Relaxed structures: Pm-3m LaZn(100) on R-3m KNdS2(10-14)

5 cells of LaZn(100) on 2 of KNdS2(10-14), with [02-1] along [1-210]; the film is strained by +4.6% and −0.1% in the plane and −3.1% along its normal. The learned potential PET-MAD placed the film on the substrate, for up to three pairs of terminations. DFT then relaxed up to 6 Å on each side of the interface, with the rest of the substrate held and the rest of the film rigid, and the same atoms of each slab alone.

The interface (12 K, 20 La, 12 Nd, 24 S and 20 Zn atoms), relaxed in r2SCAN+rVV10:
88
Lattice="8.3442 0 0 0 8.7373 0 0 0 44.8" pbc="T T F"
S 0.002 1.05 7.109
S 4.174 1.05 7.109
K 2.09 7.376 7.167
K 6.262 7.376 7.167
Nd 2.086 2.894 7.367
Nd 6.258 2.894 7.367
S 0.001 4.919 7.407
S 4.173 4.919 7.407
S 2.085 3.065 10.177
S 6.257 3.065 10.177
K -0.001 0.676 10.291
K 4.172 0.676 10.291
Nd 4.17 5.086 10.277
Nd 8.342 5.086 10.277
S 2.082 7.044 10.435
S 6.254 7.044 10.435
S 0 5.183 13.211
S 4.172 5.183 13.211
K 2.086 2.761 13.368
K 6.258 2.761 13.368
Nd 2.086 7.129 13.368
Nd 6.258 7.129 13.368
S 0 0.339 13.525
S 4.172 0.339 13.525
S 2.086 7.175 16.225
S 6.258 7.175 16.225
Nd 0 0.384 16.382
Nd 4.172 0.384 16.382
K 0 4.753 16.382
K 4.172 4.753 16.382
S 2.086 2.331 16.539
S 6.258 2.331 16.539
S 8.332 0.425 19.249
S 4.173 0.43 19.256
Nd 2.079 2.4 19.39
Nd 6.259 2.386 19.414
K 2.088 6.756 19.387
K 6.252 6.756 19.363
S 4.179 4.346 19.527
S 8.327 4.353 19.548
K 4.179 0.134 22.244
K 0.107 8.714 22.227
S 2.086 2.418 22.306
Nd 8.329 4.348 22.335
Nd 4.107 4.444 22.311
S 6.25 2.417 22.537
S 2.092 6.366 22.794
S 6.265 6.195 23.243
La 3.951 7.18 25.212
La 2.222 2.415 25.276
La 0.4 6.108 25.329
La 7.048 0.834 25.37
La 5.721 3.997 25.429
Zn 1.457 8.558 26.894
Zn 4.545 1.256 26.99
Zn 8.171 3.31 27.118
Zn 2.943 4.948 27.051
Zn 6.314 6.836 27.214
La 7.233 0.672 28.839
La 5.518 4.09 28.82
La 2.205 2.38 28.93
La 0.542 5.902 28.884
La 3.799 7.583 28.919
Zn 4.693 1.505 30.696
Zn 8.031 3.252 30.696
Zn 3.024 5 30.696
Zn 6.362 6.747 30.696
Zn 1.355 8.495 30.696
La 7.196 0.631 32.507
La 2.19 2.378 32.507
La 5.528 4.126 32.507
La 0.521 5.873 32.507
La 3.859 7.621 32.507
Zn 4.701 1.508 34.312
Zn 8.038 3.256 34.312
Zn 3.032 5.003 34.312
Zn 6.369 6.75 34.312
Zn 1.363 8.498 34.312
La 7.199 0.624 36.127
La 2.193 2.371 36.127
La 5.531 4.118 36.127
La 0.524 5.866 36.127
La 3.862 7.613 36.127
Zn 4.699 1.498 37.701
Zn 8.037 3.246 37.701
Zn 3.031 4.993 37.701
Zn 6.368 6.741 37.701
Zn 1.362 8.488 37.701

The strained slab of Pm-3m LaZn(100) alone (20 La and 20 Zn atoms), relaxed in r2SCAN+rVV10:
40
Lattice="8.3442 0 0 0 8.7373 0 0 0 25.6" pbc="T T F"
La 7.175 0.639 6.689
La 2.168 2.386 6.689
La 5.506 4.134 6.689
La 0.5 5.881 6.689
La 3.837 7.629 6.689
Zn 4.674 1.512 8.265
Zn 8.012 3.26 8.265
Zn 3.005 5.007 8.265
Zn 6.343 6.755 8.265
Zn 1.336 8.502 8.265
La 7.181 0.64 10.059
La 2.174 2.387 10.059
La 5.512 4.135 10.059
La 0.505 5.882 10.059
La 3.843 7.629 10.059
Zn 4.673 1.513 11.871
Zn 8.011 3.261 11.871
Zn 3.004 5.008 11.871
Zn 6.342 6.756 11.871
Zn 1.336 8.503 11.871
La 7.177 0.64 13.682
La 2.17 2.387 13.682
La 5.508 4.135 13.682
La 0.501 5.882 13.682
La 3.839 7.63 13.682
Zn 4.681 1.517 15.486
Zn 8.018 3.264 15.486
Zn 3.012 5.012 15.486
Zn 6.349 6.759 15.486
Zn 1.343 8.507 15.486
La 7.18 0.632 17.301
La 2.173 2.38 17.301
La 5.511 4.127 17.301
La 0.504 5.875 17.301
La 3.842 7.622 17.301
Zn 4.679 1.507 18.876
Zn 8.017 3.254 18.876
Zn 3.011 5.002 18.876
Zn 6.348 6.749 18.876
Zn 1.342 8.497 18.876

The interface (12 K, 20 La, 12 Nd, 24 S and 20 Zn atoms), relaxed in r2SCAN+rVV10:
88
Lattice="8.3442 0 0 0 8.7373 0 0 0 43.2" pbc="T T F"
S 0.002 1.05 6.538
S 4.174 1.05 6.538
K 2.09 7.376 6.596
K 6.262 7.376 6.596
Nd 2.086 2.894 6.796
Nd 6.258 2.894 6.796
S 0.001 4.919 6.837
S 4.173 4.919 6.837
S 2.085 3.065 9.607
S 6.257 3.065 9.607
K -0.001 0.676 9.721
K 4.172 0.676 9.721
Nd 4.17 5.086 9.707
Nd 8.342 5.086 9.707
S 2.082 7.044 9.865
S 6.254 7.044 9.865
S 0 5.183 12.641
S 4.172 5.183 12.641
K 2.086 2.761 12.798
K 6.258 2.761 12.798
Nd 2.086 7.129 12.798
Nd 6.258 7.129 12.798
S 0 0.339 12.955
S 4.172 0.339 12.955
S 2.086 7.175 15.655
S 6.258 7.175 15.655
Nd 0 0.384 15.812
Nd 4.172 0.384 15.812
K 0 4.753 15.812
K 4.172 4.753 15.812
S 2.086 2.331 15.969
S 6.258 2.331 15.969
S 0.004 0.428 18.673
S 4.173 0.442 18.68
K 2.098 6.742 18.708
Nd 2.077 2.377 18.823
Nd 6.271 2.39 18.805
K 6.247 6.765 18.901
S -0.001 4.338 19.001
S 4.177 4.314 18.98
S 6.287 2.427 21.619
S 2.064 2.402 21.706
S 2.148 6.345 21.661
Nd 4.175 4.347 21.801
Nd 0.021 4.468 21.879
K 0.031 8.724 21.899
K 4.194 0.027 21.967
S 6.188 6.271 22.213
Zn 2.506 6.068 23.937
Zn 6.368 2.788 24.004
Zn 1.968 2.689 24.113
Zn 6.924 0.281 24.841
Zn 0.442 4.965 24.891
La 5.936 6.053 25.123
La 4.409 1.338 26.131
La 1.233 7.827 26.238
La 8.115 2.479 26.407
La 3.072 4.432 26.416
Zn 6.739 8.361 27.545
Zn 0.023 5.323 27.618
Zn 4.082 7.233 27.827
Zn 5.739 3.883 27.892
Zn 2.176 1.736 28.216
La 4.673 0.963 29.783
La 8.01 2.71 29.783
La 3.004 4.457 29.783
La 6.341 6.205 29.783
La 1.335 7.952 29.783
Zn 7.176 0.089 31.594
Zn 2.169 1.836 31.594
Zn 5.507 3.584 31.594
Zn 0.5 5.331 31.594
Zn 3.838 7.079 31.594
La 4.671 0.96 33.327
La 8.009 2.707 33.327
La 3.003 4.455 33.327
La 6.34 6.202 33.327
La 1.334 7.95 33.327
Zn 7.182 0.084 35.158
Zn 2.176 1.831 35.158
Zn 5.513 3.579 35.158
Zn 0.507 5.326 35.158
Zn 3.844 7.073 35.158
La 4.68 0.953 36.743
La 8.018 2.701 36.743
La 3.011 4.448 36.743
La 6.349 6.196 36.743
La 1.343 7.943 36.743

The strained slab of Pm-3m LaZn(100) alone (20 La and 20 Zn atoms), relaxed in r2SCAN+rVV10:
40
Lattice="8.3442 0 0 0 8.7373 0 0 0 25.6" pbc="T T F"
Zn 3.792 7.118 6.422
Zn 7.3 0.693 6.632
Zn 0.275 4.817 6.632
Zn 1.613 1.959 6.651
Zn 5.962 3.558 6.655
La 4.511 1.015 8.116
La 3.064 4.495 8.12
La 6.302 6.397 8.165
La 1.276 7.852 8.159
La 7.961 2.754 8.645
Zn 3.787 7.125 10.041
Zn 7.089 0.029 10.129
Zn 2.231 1.871 10.134
Zn 5.346 3.636 10.134
Zn 0.488 5.484 10.129
La 4.622 1.008 11.971
La 7.959 2.755 11.971
La 2.953 4.503 11.971
La 6.291 6.25 11.971
La 1.284 7.998 11.971
Zn 7.125 0.134 13.782
Zn 2.119 1.881 13.782
Zn 5.456 3.629 13.782
Zn 0.45 5.376 13.782
Zn 3.787 7.124 13.782
La 4.62 1.005 15.515
La 7.958 2.752 15.515
La 2.952 4.5 15.515
La 6.289 6.247 15.515
La 1.283 7.995 15.515
Zn 7.131 0.129 17.346
Zn 2.125 1.876 17.346
Zn 5.462 3.624 17.346
Zn 0.456 5.371 17.346
Zn 3.794 7.119 17.346
La 4.629 0.998 18.931
La 7.967 2.746 18.931
La 2.961 4.493 18.931
La 6.298 6.241 18.931
La 1.292 7.988 18.931
